Relaxed structures from a DFT study of an O vacancy in amorphous In-Zn oxide (In:Zn = 5:1)

They can include metastable forms and reference structures, such as a clean host or a free molecule. Learned potentials proposed many of the starting structures, and made any amorphous part.

A periodic cell (In60O101Zn12, charge +2), relaxed in HSE06:
173
Lattice="13.2377 0 0 0 13.2377 0 0 0 13.2377" pbc="T T T"
O 0.499 9.516 0.046
O 1.069 12.754 0.014
In 3.077 12.935 0.034
O 11.811 0.973 0.094
O 12.009 4.213 0.077
O 11.268 7.244 0.217
In 5.838 8.308 0.348
In 2.535 4.712 0.354
In 7.909 0.119 0.474
O 4.915 11.986 0.601
In 12.884 6.015 0.729
In 12.993 2.574 0.933
O 3.636 8.941 0.865
In 11.755 9.246 0.938
O 9.325 11.777 0.893
O 6.479 1.538 1.011
In 9.01 7.165 0.985
O 7.339 4.268 1.145
Zn 0.803 11.179 1.129
O 3.803 1.168 1.315
O 4.306 3.913 1.299
In 11.086 12.759 1.252
O 1.692 6.256 1.582
In 5.689 5.457 1.679
O 1.548 3.448 1.808
O 6.215 9.751 1.865
O 12.236 11.181 1.985
O 7.069 7.131 2.092
O 9.332 9.055 2.065
In 4.237 10.642 2.114
O 2.397 11.653 2.117
In 5.468 0.18 2.373
In 2.808 7.814 2.495
O 7.434 12.664 2.506
In 7.127 2.905 2.647
O 9.584 5.949 2.619
In 8.108 10.703 2.669
In 3.433 2.603 2.759
O 12.075 2.69 2.76
O 12.584 5.603 2.813
O 11.954 8.533 2.796
O 4.442 6.627 3.028
In 10.823 4.379 3.108
O 10.985 0.074 3.223
O 9.101 2.95 3.273
O 5.428 1.986 3.517
In 1.214 4.705 3.454
In 5.887 8.367 3.502
O 6.415 4.652 3.69
O 4.056 9.278 3.722
In 7.921 6.033 3.836
O 1.506 8.786 3.76
O 4.616 12.103 3.777
O 2.11 1.398 3.944
In 10.225 8.684 3.911
In 13.162 7.487 4.042
In 2.439 12.572 3.996
In 11.811 11.561 4.083
In 9.752 1.339 4.241
In 13.089 1.54 4.156
O 3.211 4.094 4.253
O 9.793 10.748 4.3
O 7.088 9.861 4.568
O 0.22 12.819 4.554
O 1.271 6.191 4.827
O 0.538 3.357 5.04
In 4.662 5.61 4.971
O 6.368 7.046 5.039
O 9.034 7.391 5.039
O 10.697 4.796 5.172
Zn 5.635 11.237 5.318
O 11.419 1.958 5.445
Zn 5.491 2.423 5.419
O 11.673 8.06 5.388
In 2.749 9.359 5.434
O 2.219 11.379 5.63
In 2.397 2.746 5.846
O 9.416 0.151 5.857
O 7.354 2.132 5.853
In 7.544 8.443 6.15
O 12.141 11.045 6.084
O 3.593 7.152 6.2
In 8.929 11.385 6.228
O 4.034 1.588 6.287
In 12.179 3.855 6.257
In 10.503 6.493 6.345
O 5.53 4.267 6.383
O 6.959 12.108 6.489
O 4.636 10.031 6.558
In 0.598 12.262 6.721
In 1.702 6.199 6.848
O 1.122 8.507 6.821
In 7.785 3.789 6.968
In 12.353 9.27 7.047
O 12.729 5.65 7.133
O 9.065 9.526 7.083
O 1.351 1.126 7.157
O 2.639 4.35 7.185
In 7.661 0.66 7.312
In 10.682 1.156 7.253
O 8.783 5.562 7.313
Zn 4.803 8.144 7.356
Zn 3.239 0.763 7.806
O 11.151 7.693 7.946
O 6.643 7.84 7.887
O 9.098 2.326 7.966
O 12.219 0.065 8.103
O 11.824 2.893 8.056
In 4.48 4.003 8.23
O 1.111 10.936 8.27
O 9.244 12.429 8.278
Zn 4.649 10.893 8.373
In 1.883 8.926 8.741
In 0.204 1.807 8.847
O 6.748 4.158 8.796
In 7.457 6.17 8.856
O 3.559 12.464 8.9
O 1.322 6.794 8.959
O 3.937 8.983 8.96
In 9.792 8.983 8.962
In 12.467 6.427 9.057
O 11.518 10.135 9.056
O 3.983 2.159 9.163
O 6.891 0.9 9.331
Zn 10.475 3.311 9.468
In 11.149 12.155 9.487
O 4.131 5.408 9.723
O 5.872 11.648 9.842
Zn 4.973 0.421 9.855
O 1.163 3.6 9.881
Zn 7.316 2.711 10.038
O 9.011 7.292 9.97
In 7.91 12.271 9.994
In 1.819 11.798 10.056
O 1.414 0.675 10.2
O 11.472 4.993 10.263
O 8.556 10.106 10.33
Zn 4.563 7.792 10.41
In 2.253 5.672 10.517
O 6.28 6.779 10.479
O 11.915 1.933 10.646
O 11.977 7.736 10.645
O 1.304 9.643 10.581
In 2.654 2.328 10.84
O 9.12 3.038 10.8
O 12.839 11.904 10.787
In 7.445 8.401 10.956
O 9.802 12.737 10.998
In 12.537 9.747 11.08
In 12.901 3.798 11.402
Zn 5.333 5.195 11.426
O 2.986 7.436 11.435
In 10.517 6.514 11.481
Zn 10.171 1.386 11.649
O 4.137 0.939 11.74
O 6.389 3.469 11.711
O 5.58 9.205 11.7
In 13.195 0.483 11.812
O 3.159 11.225 11.771
In 5.327 11.27 11.841
O 3.541 3.894 11.965
O 0.976 5.4 12.218
O 7.351 12.007 12.163
O 0.945 2.346 12.436
In 2.393 9.181 12.356
O 11.014 10.072 12.45
In 9.056 10.634 12.388
O 9.008 5.758 12.614
In 8.344 3.722 12.686
O 8.091 8.681 12.897
In 5.009 2.47 13.022
O 5.267 6.376 13.112
O 9.063 1.74 13.2

A periodic cell (In60O101Zn12, charge +2), relaxed in r2SCAN:
173
Lattice="13.2377 0 0 0 13.2377 0 0 0 13.2377" pbc="T T T"
O 0.455 9.492 0.036
In 3.198 12.884 -0.001
O 12.046 4.246 0.121
O 9.534 1.137 0.238
In 2.775 5.032 0.301
O 11.289 7.292 0.348
In 5.835 8.272 0.387
O 12.432 0.84 0.5
In 7.85 13.201 0.523
O 5.053 12.01 0.63
In 12.981 6.083 0.667
O 6.579 1.561 0.942
O 3.697 8.953 0.891
Zn 0.741 11.312 0.925
In 13.208 2.682 0.968
In 9.042 7.209 1.03
In 11.67 9.356 1.045
O 9.276 11.601 0.978
O 7.45 4.3 1.139
O 3.832 1.186 1.273
O 4.393 3.907 1.274
In 10.875 13.035 1.264
O 1.735 6.47 1.44
In 5.741 5.443 1.735
O 12.186 11.386 1.718
O 1.676 3.672 1.754
O 6.259 9.759 1.906
O 2.386 11.734 1.965
O 7.077 7.129 2.109
O 9.442 9.002 2.126
In 4.258 10.668 2.107
In 5.482 0.206 2.393
In 7.195 2.877 2.613
In 2.835 7.855 2.551
O 7.461 12.719 2.615
In 3.422 2.654 2.71
O 9.604 5.985 2.66
In 8.146 10.697 2.676
O 12.278 2.911 2.819
O 12.603 5.801 2.8
In 10.859 4.425 3.075
O 4.453 6.621 3.059
O 12.048 9.147 3.094
O 9.177 2.926 3.2
O 11.062 0.128 3.309
O 5.442 2.019 3.481
In 1.11 4.659 3.518
In 5.91 8.372 3.54
O 6.461 4.612 3.681
O 4.084 9.313 3.746
O 1.532 8.873 3.779
O 4.597 12.109 3.775
O 2.094 1.417 3.878
In 7.948 6.011 3.9
In 11.912 11.395 3.901
In 2.404 12.568 3.934
In 13.17 7.592 4.008
In 10.206 8.718 4.047
In 12.98 1.451 4.13
In 9.675 1.311 4.277
O 3.202 4.086 4.265
O 9.765 10.796 4.281
O 0.257 12.737 4.478
O 7.101 9.859 4.628
O 1.299 6.242 4.78
In 4.618 5.608 4.996
O 0.51 3.295 5.086
O 6.36 7.017 5.077
O 9.018 7.372 5.114
O 10.647 4.738 5.169
Zn 5.594 11.221 5.325
Zn 5.498 2.454 5.374
O 11.674 7.96 5.419
O 11.371 1.902 5.494
In 2.768 9.378 5.479
O 2.289 11.42 5.644
O 7.386 2.141 5.783
In 2.397 2.684 5.817
O 9.307 0.158 5.896
O 12.159 10.988 6.008
O 3.593 7.152 6.217
In 7.507 8.424 6.218
In 8.898 11.366 6.191
O 4.094 1.592 6.318
In 12.124 3.774 6.281
O 5.564 4.262 6.369
In 10.517 6.426 6.379
O 6.904 12.068 6.528
O 4.65 9.992 6.587
In 0.597 12.21 6.704
In 1.683 6.19 6.824
O 1.125 8.513 6.806
In 7.788 3.779 6.962
O 1.386 1.088 7.102
O 2.64 4.333 7.142
O 12.711 5.583 7.126
In 12.339 9.244 7.061
O 9.091 9.507 7.064
In 7.574 0.657 7.275
In 10.621 1.088 7.314
O 8.787 5.54 7.352
Zn 4.788 8.09 7.415
Zn 3.258 0.707 7.797
O 11.15 7.634 7.985
O 6.63 7.817 7.976
O 12.241 0.029 8.078
O 9.053 2.316 8.059
O 11.778 2.835 8.123
In 4.468 3.972 8.2
O 1.125 10.96 8.328
O 9.298 12.403 8.256
Zn 4.638 10.863 8.389
In 1.867 8.95 8.748
In 0.236 1.784 8.777
O 6.742 4.101 8.808
In 7.458 6.12 8.901
O 1.31 6.799 8.92
O 3.558 12.446 8.946
O 3.934 8.946 8.994
In 9.787 8.954 8.957
O 11.555 10.057 9.045
In 12.464 6.345 9.066
O 3.961 2.148 9.163
O 6.857 0.856 9.315
In 11.173 12.08 9.459
Zn 10.447 3.239 9.566
O 4.124 5.459 9.634
O 1.12 3.62 9.836
O 5.898 11.57 9.784
Zn 4.955 0.384 9.863
In 7.909 12.195 9.915
Zn 7.276 2.64 10.02
O 9.047 7.253 9.993
O 1.378 0.686 10.152
In 1.82 11.796 10.202
O 11.397 4.943 10.301
O 8.533 10.053 10.305
Zn 4.565 7.737 10.423
In 2.228 5.646 10.452
O 6.304 6.673 10.564
O 1.343 9.644 10.624
O 12.135 7.655 10.695
O 11.812 1.902 10.778
In 2.633 2.333 10.842
O 12.746 11.884 10.824
O 9.062 2.879 10.964
In 7.486 8.319 11.009
O 9.774 12.615 10.987
In 12.581 9.711 11.166
In 12.896 3.792 11.422
Zn 5.245 5.161 11.383
In 10.593 6.596 11.532
O 3.003 7.352 11.489
Zn 10.095 1.245 11.632
O 4.173 0.936 11.705
O 6.378 3.482 11.672
O 5.603 9.091 11.694
In 13.185 0.502 11.828
O 3.339 11.074 11.76
In 5.41 11.168 11.806
O 3.583 3.949 11.918
O 7.354 11.978 12.114
O 0.999 5.393 12.188
In 9.082 10.648 12.349
O 1.03 2.352 12.371
In 2.414 9.132 12.398
O 10.929 9.831 12.393
In 8.264 3.954 12.573
O 8.994 5.894 12.578
O 1.321 12.43 12.665
In 5.014 2.46 13.004
O 8.058 8.688 12.963
O 5.098 6.318 13.187

A periodic cell (In60O101Zn12, charge +2), relaxed in HSE06:
173
Lattice="13.2377 0 0 0 13.2377 0 0 0 13.2377" pbc="T T T"
O 0.478 9.509 0.029
O 12.062 4.231 0.111
O 9.536 1.082 0.259
In 2.618 4.798 0.338
O 11.313 7.293 0.341
In 5.864 8.288 0.375
O 12.403 0.792 0.464
In 7.85 13.178 0.534
O 5.022 11.992 0.61
In 12.952 6.05 0.699
O 3.674 8.944 0.868
Zn 0.748 11.333 0.923
O 6.579 1.54 0.954
In 13.121 2.632 0.974
In 9.051 7.204 1.05
In 11.731 9.346 1.032
O 9.272 11.566 0.986
O 7.413 4.271 1.127
O 3.848 1.18 1.29
O 4.358 3.906 1.293
In 10.87 12.984 1.261
O 1.728 6.315 1.525
In 5.721 5.447 1.711
O 12.202 11.364 1.749
O 1.617 3.541 1.81
O 6.236 9.742 1.885
O 2.388 11.737 1.971
O 7.084 7.12 2.118
In 4.242 10.657 2.09
O 9.404 8.977 2.162
In 5.48 0.194 2.394
In 2.841 7.821 2.49
In 7.186 2.881 2.617
O 9.585 5.921 2.639
O 7.422 12.655 2.582
In 3.447 2.621 2.748
In 8.134 10.667 2.675
O 12.161 2.81 2.803
O 12.594 5.752 2.813
O 4.453 6.618 3.042
In 10.851 4.4 3.125
O 12.038 9.09 3.067
O 11.021 0.072 3.296
O 9.134 2.918 3.274
O 5.462 2.001 3.5
In 1.173 4.705 3.498
In 5.891 8.364 3.516
O 6.45 4.62 3.662
O 1.542 8.781 3.748
O 4.069 9.3 3.711
O 4.585 12.101 3.754
O 2.118 1.4 3.906
In 7.93 6.021 3.869
In 11.904 11.413 3.91
In 2.401 12.559 3.925
In 13.151 7.561 4.008
In 13.03 1.48 4.142
In 10.211 8.726 4.05
In 9.745 1.311 4.279
O 3.209 4.099 4.253
O 9.77 10.786 4.303
O 0.245 12.763 4.472
O 7.089 9.839 4.589
O 1.226 6.214 4.836
O 0.528 3.316 5.044
In 4.641 5.615 4.989
O 6.361 7.026 5.047
O 9.027 7.357 5.091
O 10.695 4.744 5.197
Zn 5.607 11.22 5.306
Zn 5.507 2.458 5.405
O 11.667 7.961 5.413
In 2.757 9.357 5.434
O 11.416 1.923 5.491
O 2.24 11.378 5.59
In 2.396 2.713 5.818
O 9.35 0.187 5.915
O 7.357 2.134 5.905
O 12.189 10.979 5.994
O 3.581 7.155 6.195
In 7.527 8.43 6.17
In 8.918 11.388 6.2
O 4.067 1.624 6.316
In 12.184 3.803 6.285
O 5.54 4.284 6.388
In 10.509 6.43 6.379
O 6.936 12.084 6.479
O 4.622 10.018 6.56
In 0.605 12.207 6.692
In 1.686 6.203 6.846
O 1.117 8.534 6.819
In 7.806 3.768 7.02
In 12.328 9.239 7.041
O 1.371 1.09 7.101
O 9.082 9.517 7.053
O 2.62 4.342 7.152
O 12.717 5.6 7.157
In 7.616 0.627 7.32
In 10.656 1.145 7.303
O 8.782 5.542 7.341
Zn 4.783 8.131 7.372
Zn 3.246 0.741 7.802
O 6.628 7.823 7.898
O 11.144 7.649 7.97
O 12.218 0.042 8.085
O 9.116 2.342 8.102
O 11.831 2.856 8.113
In 4.448 3.984 8.203
O 1.16 10.998 8.321
O 9.247 12.391 8.261
Zn 4.626 10.884 8.382
In 1.866 8.98 8.739
In 0.249 1.785 8.781
O 6.755 4.133 8.824
In 7.445 6.158 8.858
O 1.308 6.818 8.937
In 9.78 8.968 8.942
O 3.571 12.474 8.942
O 3.926 8.971 8.964
O 11.536 10.082 9.024
In 12.461 6.376 9.07
O 3.963 2.164 9.167
O 6.882 0.866 9.334
In 11.159 12.1 9.454
Zn 10.464 3.241 9.579
O 4.103 5.412 9.678
O 5.904 11.591 9.795
Zn 4.966 0.405 9.862
O 1.127 3.604 9.856
In 7.913 12.188 9.948
Zn 7.282 2.662 10.038
O 9.046 7.261 9.971
O 1.385 0.699 10.159
In 1.829 11.816 10.185
O 11.422 4.966 10.311
O 8.551 10.041 10.326
Zn 4.586 7.819 10.424
In 2.235 5.706 10.485
O 6.292 6.728 10.497
O 1.32 9.666 10.603
O 12.099 7.691 10.678
O 11.81 1.919 10.79
In 2.639 2.346 10.842
O 12.747 11.904 10.806
O 9.061 2.905 11.004
In 7.51 8.306 11.023
O 9.775 12.633 10.969
In 12.568 9.741 11.142
In 12.907 3.789 11.417
Zn 5.243 5.202 11.398
In 10.595 6.603 11.521
O 3.014 7.418 11.457
O 4.177 0.957 11.719
Zn 10.087 1.258 11.655
O 6.365 3.503 11.683
O 5.644 9.123 11.698
O 3.337 11.083 11.723
In 13.195 0.507 11.816
In 5.408 11.181 11.803
O 3.575 3.914 11.96
O 7.364 11.958 12.131
O 0.998 5.401 12.198
O 1.017 2.367 12.399
In 2.411 9.174 12.369
O 10.963 9.877 12.418
In 9.086 10.621 12.368
In 8.235 4.004 12.563
O 9.016 5.913 12.586
O 1.338 12.457 12.67
In 5.03 2.466 13.02
O 8.092 8.677 12.961
O 5.272 6.35 13.142
In 3.206 12.906 13.233

A periodic cell (In60O101Zn12, charge +2), relaxed in r2SCAN:
173
Lattice="13.2377 0 0 0 13.2377 0 0 0 13.2377" pbc="T T T"
O 12.022 4.252 0.128
In 3.16 5.472 0.074
O 0.493 9.528 0.111
In 3.141 12.877 0.138
O 5.131 6.374 0.162
O 1.072 12.861 0.169
O 11.353 7.263 0.295
In 5.715 8.323 0.349
O 5.056 11.906 0.428
O 6.986 1.684 0.601
In 13.081 6.054 0.619
O 3.681 9.059 0.835
In 7.026 12.887 0.763
In 13.111 2.666 0.987
In 11.719 9.273 1.043
O 3.948 1.223 1.143
In 8.977 7.153 1.055
O 9.012 11.832 1.053
O 4.396 3.932 1.208
Zn 0.866 11.215 1.171
O 7.551 4.31 1.27
In 10.842 12.823 1.346
O 1.886 6.389 1.494
O 12.209 11.307 1.818
O 1.616 3.386 1.89
In 5.781 5.371 1.877
O 6.3 9.531 1.911
O 9.512 9.034 1.985
O 2.616 11.658 2.106
O 7.225 6.949 2.312
In 4.676 10.944 2.327
In 2.921 8.009 2.497
In 3.502 2.518 2.647
In 7.313 2.737 2.612
O 6.701 11.976 2.625
O 11.967 2.637 2.69
O 12.768 5.757 2.735
O 9.862 6.279 2.785
In 8.175 10.511 2.752
In 11.018 4.535 3.094
O 4.443 6.648 3.109
O 12.088 9.001 3.066
O 8.127 0.907 3.203
O 11.112 0.079 3.325
In 1.429 4.778 3.374
O 5.477 1.916 3.564
O 9.176 3.505 3.58
In 5.957 8.213 3.572
O 6.44 4.488 3.769
O 1.581 8.842 3.802
O 4.2 9.38 3.787
In 8.129 5.708 3.937
In 10.239 8.41 3.889
O 2.209 1.323 3.962
In 13.074 1.438 4.047
In 11.894 11.35 3.97
In 13.229 7.536 4.055
In 2.494 12.487 4.062
In 6.416 0.13 4.202
In 9.815 1.517 4.2
O 3.374 4.038 4.238
O 4.634 12.156 4.234
O 9.797 10.626 4.253
O 0.284 12.703 4.509
O 7.115 9.714 4.663
O 1.347 6.198 4.822
O 0.583 3.322 4.853
In 4.647 5.657 5.047
O 10.976 4.888 5.163
O 6.398 6.919 5.158
O 9.048 7.243 5.164
Zn 5.497 2.775 5.308
O 11.513 1.996 5.424
O 11.706 7.973 5.434
Zn 5.607 10.89 5.437
In 2.804 9.292 5.503
In 2.385 2.662 5.721
O 2.222 11.296 5.731
O 9.49 0.23 5.929
O 7.253 2.075 5.999
O 7.026 12.281 6
O 12.026 11.039 6.089
In 12.383 3.852 6.231
In 7.578 8.312 6.243
In 9.116 11.385 6.154
O 3.586 7.169 6.285
In 10.584 6.423 6.45
O 4.165 1.921 6.529
O 5.619 4.391 6.486
O 4.642 9.873 6.729
In 0.563 12.213 6.713
O 1.093 8.472 6.828
In 1.676 6.2 6.875
O 1.389 1.063 7.126
In 7.795 3.732 7.08
O 2.481 4.277 7.107
In 12.322 9.259 7.072
O 9.046 9.54 7.105
In 10.788 1.231 7.23
O 12.77 5.648 7.215
In 7.761 0.587 7.372
O 8.857 5.473 7.399
Zn 4.824 7.988 7.539
Zn 3.259 0.756 7.806
O 11.92 2.905 8.038
O 11.152 7.685 8.03
O 12.237 0.03 8.122
In 4.324 3.787 8.05
O 6.686 7.804 8.052
O 9.181 2.32 8.164
O 1.017 10.882 8.319
O 9.124 12.292 8.27
Zn 4.546 10.803 8.443
In 1.836 8.895 8.759
In 0.264 1.781 8.857
In 7.509 6.087 8.933
O 3.509 12.426 8.889
O 6.843 4.064 8.959
O 1.328 6.778 9.001
In 9.748 8.977 8.996
In 12.47 6.4 9.137
O 3.885 8.866 9.098
O 11.496 10.113 9.114
O 6.886 0.798 9.35
O 3.917 2.105 9.254
O 4.098 5.429 9.389
Zn 10.507 3.225 9.538
In 11.137 12.128 9.49
O 5.831 11.559 9.751
Zn 4.937 0.398 9.874
O 1.175 3.552 9.901
O 9.023 7.247 10.03
In 7.875 12.147 10.033
Zn 7.414 2.532 10.074
In 1.768 11.773 10.088
O 1.374 0.636 10.27
O 11.381 4.944 10.296
In 2.249 5.483 10.403
O 8.524 10.032 10.399
Zn 4.519 7.599 10.48
O 11.902 1.941 10.587
O 6.259 6.585 10.597
O 1.288 9.544 10.643
O 12.02 7.713 10.72
Zn 5.303 4.821 10.849
O 12.813 11.873 10.858
In 2.63 2.27 10.978
In 7.414 8.293 10.992
O 9.769 12.713 10.986
O 9.135 2.794 11.14
In 12.509 9.732 11.181
In 12.881 3.804 11.43
Zn 10.258 1.254 11.622
O 6.366 3.408 11.637
In 10.562 6.539 11.573
O 5.503 9.068 11.624
O 4.169 0.892 11.709
O 3.029 7.165 11.674
In 5.218 11.134 11.701
O 3.549 4.075 11.757
O 3.072 11.215 11.786
In 13.137 0.438 11.91
O 0.938 5.43 12.115
O 7.271 11.857 12.125
O 0.865 2.294 12.434
In 2.374 9.106 12.402
O 10.93 10.06 12.514
In 8.964 10.587 12.518
In 8.17 3.902 12.643
O 8.968 5.837 12.623
O 7.982 8.629 12.961
In 5.099 2.388 13.054
O 11.463 0.974 13.218

A periodic cell (In60O101Zn12, charge +2), relaxed in HSE06:
173
Lattice="13.2377 0 0 0 13.2377 0 0 0 13.2377" pbc="T T T"
O 12.066 4.229 0.14
In 3.276 5.504 0.121
O 0.499 9.549 0.119
O 5.207 6.382 0.189
O 11.351 7.254 0.247
O 1.083 12.854 0.161
In 3.143 12.885 0.15
In 5.718 8.337 0.354
O 5.046 11.901 0.428
O 6.972 1.627 0.634
In 13.086 6.053 0.574
O 3.679 9.047 0.828
In 7.035 12.844 0.762
In -0.001 2.732 0.999
In 11.75 9.251 1.01
In 8.998 7.148 1.061
O 9.012 11.798 1.06
O 3.926 1.232 1.163
O 4.468 3.93 1.215
Zn 0.857 11.225 1.192
O 7.563 4.266 1.255
In 10.855 12.758 1.329
O 1.895 6.431 1.379
O 1.72 3.447 1.892
In 5.843 5.36 1.899
O 6.287 9.522 1.918
O 12.21 11.267 1.909
O 9.484 9.024 2.011
O 2.62 11.664 2.116
O 7.247 6.952 2.318
In 4.666 10.933 2.326
In 2.934 7.989 2.479
In 7.353 2.721 2.619
O 6.704 11.951 2.621
In 3.554 2.536 2.674
O 12.091 2.642 2.667
O 12.812 5.694 2.692
O 9.868 6.222 2.756
In 8.173 10.498 2.766
O 12.086 8.812 2.959
In 11.044 4.499 3.074
O 4.453 6.629 3.101
O 8.097 0.891 3.247
O 11.083 0.097 3.288
In 1.422 4.733 3.427
O 9.254 3.425 3.521
O 5.495 1.932 3.597
In 5.954 8.209 3.567
O 6.525 4.477 3.772
O 1.597 8.756 3.803
O 4.199 9.368 3.779
In 8.154 5.739 3.924
In 10.266 8.432 3.878
O 2.238 1.341 3.969
In 13.226 7.473 4.017
In 11.856 11.464 4.028
In 13.074 1.462 4.07
In 2.494 12.512 4.05
In 6.388 0.115 4.179
In 9.797 1.48 4.214
O 4.624 12.15 4.212
O 3.389 4.046 4.263
O 9.807 10.633 4.28
O 0.278 12.759 4.53
O 7.111 9.71 4.673
O 0.591 3.302 4.895
O 1.288 6.148 4.856
O 11.012 4.902 5.138
In 4.651 5.669 5.063
O 6.405 6.918 5.13
O 9.072 7.258 5.134
O 11.495 2.012 5.41
Zn 5.517 2.772 5.353
O 11.723 7.967 5.401
Zn 5.586 10.884 5.433
In 2.784 9.291 5.484
In 2.397 2.656 5.733
O 2.198 11.288 5.674
O 9.507 0.201 5.941
O 6.998 12.302 5.988
O 7.267 2.094 6.059
O 12.117 11.025 6.078
In 12.382 3.867 6.243
In 7.594 8.289 6.226
In 9.02 11.372 6.162
O 3.566 7.163 6.271
In 10.593 6.422 6.427
O 5.594 4.405 6.51
O 4.155 1.94 6.558
O 4.594 9.896 6.729
In 0.602 12.206 6.73
O 1.095 8.497 6.849
In 1.659 6.21 6.892
In 12.315 9.231 7.024
In 7.81 3.736 7.121
O 2.445 4.281 7.102
O 9.028 9.53 7.111
O 1.391 1.046 7.155
In 10.799 1.24 7.212
O 12.75 5.651 7.241
In 7.766 0.587 7.39
O 8.837 5.495 7.353
Zn 4.794 8.016 7.524
Zn 3.248 0.787 7.851
O 11.941 2.892 8.022
In 4.267 3.81 8.045
O 11.151 7.694 7.991
O 6.659 7.785 7.993
O 12.217 0.036 8.12
O 9.208 2.315 8.164
O 9.041 12.263 8.247
O 1.111 10.927 8.346
Zn 4.534 10.816 8.46
In 1.824 8.916 8.775
In 0.259 1.776 8.874
In 7.498 6.113 8.906
O 3.545 12.464 8.931
O 6.895 4.093 8.989
O 1.313 6.795 9.002
In 9.772 8.972 8.997
O 3.867 8.868 9.102
O 11.494 10.141 9.072
In 12.461 6.426 9.155
O 3.913 2.148 9.282
O 6.881 0.794 9.364
O 4.057 5.411 9.407
Zn 10.504 3.221 9.53
In 11.135 12.136 9.475
O 5.84 11.527 9.779
Zn 4.938 0.433 9.899
O 1.165 3.528 9.911
O 8.997 7.248 9.999
In 7.865 12.115 10.035
Zn 7.401 2.531 10.095
In 1.789 11.8 10.118
O 1.368 0.645 10.294
O 11.339 4.965 10.271
In 2.214 5.506 10.438
O 8.546 10.005 10.417
Zn 4.51 7.616 10.492
O 11.886 1.963 10.589
O 6.247 6.602 10.57
O 11.89 7.797 10.649
O 1.263 9.53 10.66
Zn 5.285 4.819 10.836
O 12.809 11.887 10.845
O 9.75 12.722 10.916
In 2.618 2.299 10.993
In 7.425 8.276 11.007
O 9.111 2.793 11.164
In 12.488 9.766 11.155
In 12.839 3.802 11.407
Zn 10.236 1.243 11.617
In 10.549 6.54 11.552
O 5.526 9.066 11.64
O 4.152 0.931 11.734
O 6.334 3.414 11.662
O 3.036 7.164 11.708
In 5.215 11.119 11.711
O 3.461 4.144 11.784
O 3.075 11.207 11.788
In 13.129 0.439 11.926
O 0.691 5.569 11.908
O 7.282 11.822 12.138
O 0.855 2.3 12.43
In 2.349 9.095 12.413
O 10.953 10.121 12.541
In 8.962 10.552 12.53
In 8.155 3.94 12.617
O 8.963 5.855 12.616
O 7.998 8.617 12.965
In 5.128 2.354 13.095
O 11.424 0.868 13.172
